Relaxed structures from a DFT study of these cases:
- the reaction Hf(NMe3)* + NMe3(g) → Hf(NMe3)2* at a top Hf atom (originally bonded to 4 O and 3 Cl) on chlorinated monoclinic HfO2(-111), with 9.2 Cl per nm²
- the reaction Hf(NMe3)2* + 4 Cl* → Hf vacancy + HfCl4(NMe3)2(g) at a top Hf atom (originally bonded to 4 O and 3 Cl) on chlorinated monoclinic HfO2(-111), with 9.2 Cl per nm²
- the reaction Hf* + 4 Cl* → Hf vacancy + HfCl4(g) at a top Hf atom (originally bonded to 4 O and 3 Cl) on chlorinated monoclinic HfO2(-111), with 9.2 Cl per nm²
- the reaction Hf* + 4 Cl* + 2 NMe3(g) → Hf vacancy + HfCl4(NMe3)2(g) at a top Hf atom (originally bonded to 4 O and 3 Cl) on chlorinated monoclinic HfO2(-111), with 9.2 Cl per nm²
- a top Hf atom (originally bonded to 4 O and 3 Cl) carrying 1 NMe3 on chlorinated monoclinic HfO2(-111), with 9.2 Cl per nm²
- a top Hf atom (originally bonded to 4 O and 3 Cl) carrying 2 NMe3 on chlorinated monoclinic HfO2(-111), with 9.2 Cl per nm²

They can include metastable forms and reference structures, such as a clean host or a free molecule. Learned potentials proposed many of the starting structures, and made any amorphous part.

A slab (C6Cl24H18Hf36N2O60), relaxed in r2SCAN+rVV10 with the first 42 atoms held:
146
Lattice="11.8704 0 0 -4.9449 11.0328 0 0 0 30" pbc="T T F"
Cl 4.511 2.11 6
Cl -1.092 5.788 6.001
Cl 5.171 9.465 6
Cl -0.351 2.509 6.469
Cl 5.913 6.187 6.468
Cl 0.31 9.863 6.469
Cl 7.944 3.608 6.684
Cl 2.34 7.286 6.684
Cl -3.265 10.963 6.684
Cl 7.888 0.628 6.99
Cl 2.283 4.305 6.99
Cl -3.322 7.982 6.99
O 10.39 0.469 8.192
Hf 9.594 2.335 8.177
O 4.785 4.146 8.191
Hf 3.989 6.012 8.177
O -0.821 7.824 8.192
Hf -1.616 9.69 8.177
Hf 3.752 2.41 8.281
Hf -1.853 6.087 8.281
Hf 4.413 9.765 8.281
O 4.139 0.48 8.472
O -1.466 4.158 8.473
O 4.799 7.835 8.473
Hf 6.124 0.074 8.667
Hf 0.519 3.752 8.666
Hf 6.784 7.429 8.666
O 1.78 2.051 8.759
O 8.045 5.729 8.76
O 2.44 9.406 8.759
Hf 0.452 0.42 8.874
Hf 6.717 4.098 8.874
Hf 1.112 7.775 8.874
O 5.896 2.092 9.122
O 0.29 5.77 9.121
O 6.556 9.447 9.121
O -0.585 2.196 9.509
O 5.681 5.873 9.509
O 0.076 9.551 9.509
O 8.383 2.891 9.671
O 2.777 6.569 9.671
O -2.828 10.246 9.671
O 3.769 2.92 10.365
O -1.874 6.584 10.414
O 4.445 10.288 10.379
O 6.618 0.202 10.737
O 1 3.853 10.725
O 7.288 7.55 10.749
O 0.232 0.275 10.996
O 6.49 3.981 10.967
O 0.878 7.645 10.992
Hf 5.465 2.007 11.231
Hf -0.171 5.698 11.239
Hf 6.11 9.37 11.267
O 4.842 7.758 11.382
O 4.204 0.4 11.481
O -1.41 4.096 11.513
Hf -0.285 2.292 11.635
Hf 5.975 5.97 11.576
Hf 8.507 3.52 11.732
Hf 2.915 7.196 11.714
Hf 0.386 9.653 11.657
Hf -2.679 10.807 11.701
O -1.554 9.026 11.836
Hf 8.388 0.099 11.936
O 9.662 1.707 11.863
Hf 2.786 3.758 11.92
O 4.064 5.36 11.877
Hf -2.834 7.422 12.015
O 1.775 1.812 12.3
O 2.445 9.209 12.259
O 7.937 5.529 12.387
O 7.228 1.99 12.475
O 1.577 5.567 12.458
O -3.96 9.261 12.564
O 4.501 2.822 12.814
O -1.068 6.57 12.892
O 5.151 10.164 12.865
O -0.169 2.751 13.649
O 0.473 10.06 13.667
O 3.021 7.245 13.753
O -2.283 10.942 13.823
O 8.875 3.613 13.863
O 7.987 0.062 13.999
O 2.531 3.732 14.035
Cl 5.823 6.84 13.951
O -3.179 7.344 14.18
Hf 1.516 1.676 14.419
O 0.271 0.083 14.524
Hf 1.932 5.693 14.529
Hf 2.248 9.037 14.473
Hf 7.65 2.008 14.635
O 6.449 3.872 14.564
Hf 7.802 5.402 14.694
Hf -3.411 9.374 14.709
Hf 4.548 3.17 14.755
Hf 5.127 10.624 14.812
Hf -1.049 6.893 14.861
O 0.111 5.057 14.993
O 5.722 1.471 15.052
O 9.715 1.52 15.114
O 0.928 7.461 15.059
O -1.451 8.887 15.11
Hf -1.327 3.496 15.152
Hf -0.629 10.904 15.184
O 3.311 1.72 15.418
O -2.226 5.347 15.546
O 3.858 9.272 15.519
Cl 3.743 5.157 16.228
Cl 6.573 9.05 16.306
Cl 0.44 2.492 16.644
Cl 1.136 10.039 16.707
Cl 8.249 2.96 16.898
Cl 7.024 6.001 16.877
Cl -2.543 10.574 16.942
H -1.438 7.327 17.357
H 0.182 6.522 17.537
C -0.566 7.152 18.026
H 2.525 7.16 18.025
H 9.402 5.335 18.247
H -0.135 8.128 18.24
H 3.851 8.321 18.228
H -0.86 4.569 18.433
C 2.947 7.91 18.696
H 2.229 8.713 18.845
C -1.611 5.194 18.913
H 4.014 5.532 19.104
Cl 1.594 4.677 19.191
H -2.962 7.345 19.155
N -1.021 6.506 19.254
H 5.225 6.798 19.403
H -1.939 4.702 19.826
C 4.334 6.298 19.803
C -2.103 7.33 19.838
N 3.256 7.292 19.998
H -1.75 8.344 20
H 4.725 8.748 20.439
H 4.573 5.836 20.758
H -2.402 6.898 20.79
Hf 1.085 6.274 20.895
C 3.806 8.345 20.881
H 3.083 9.146 21.002
Cl 0.568 8.573 21.153
H 4.032 7.915 21.854
Cl -0.64 5.226 22.119
Cl 2.569 5.74 22.636

A molecule (C6Cl4H18HfN2), relaxed in r2SCAN+rVV10:
31
C6Cl4H18HfN2
Hf 0.194 0.012 -0.043
Cl 2.527 0.16 0.535
Cl -2.122 -0.129 -0.718
Cl -0.321 -0.013 2.311
Cl 0.881 0.042 -2.348
N -0.143 2.387 0.02
C 1.009 3.059 0.673
C -0.284 2.939 -1.351
C -1.364 2.767 0.776
H 1.916 2.864 0.108
H 1.129 2.669 1.682
H 0.821 4.137 0.714
H -0.48 4.014 -1.288
H -1.112 2.445 -1.855
H 0.629 2.763 -1.912
H -1.459 3.858 0.769
H -1.284 2.411 1.799
H -2.235 2.318 0.308
N 0.139 -2.387 -0.018
C 1.437 -2.93 0.454
C -0.12 -2.935 -1.375
C -0.922 -2.914 0.877
H 2.232 -2.609 -0.214
H 1.387 -4.024 0.471
H 1.644 -2.557 1.455
H -0.176 -4.027 -1.314
H -1.062 -2.539 -1.749
H 0.681 -2.643 -2.047
H -0.725 -2.604 1.898
H -1.887 -2.524 0.564
H -0.928 -4.007 0.815

A molecule (C6Cl4H18HfN2), relaxed in r2SCAN+rVV10:
31
C6Cl4H18HfN2
Hf -0.689 1.226 0.196
Cl -1.296 3.066 -1.16
Cl -2.304 -0.417 -0.413
Cl 1.623 1.627 0.607
Cl -1.728 2.314 2.021
N -0.279 -0.498 2.068
C 0.458 -1.641 1.501
C -1.537 -1.008 2.657
C 0.519 0.054 3.185
H 0.65 -2.395 2.275
H -0.133 -2.098 0.708
H 1.412 -1.298 1.104
H -1.302 -1.715 3.461
H -2.107 -0.175 3.062
H -2.127 -1.509 1.897
H 0.632 -0.708 3.964
H 0.007 0.921 3.598
H 1.499 0.355 2.829
N 0.287 0.483 -2.07
C -0.747 0.357 -3.121
C 0.927 -0.833 -1.898
C 1.305 1.424 -2.587
H -1.476 -0.395 -2.837
H -0.273 0.068 -4.066
H -1.25 1.313 -3.246
H 1.354 -1.179 -2.847
H 0.185 -1.557 -1.564
H 1.728 -0.755 -1.163
H 1.661 1.077 -3.564
H 2.142 1.483 -1.899
H 0.86 2.411 -2.694
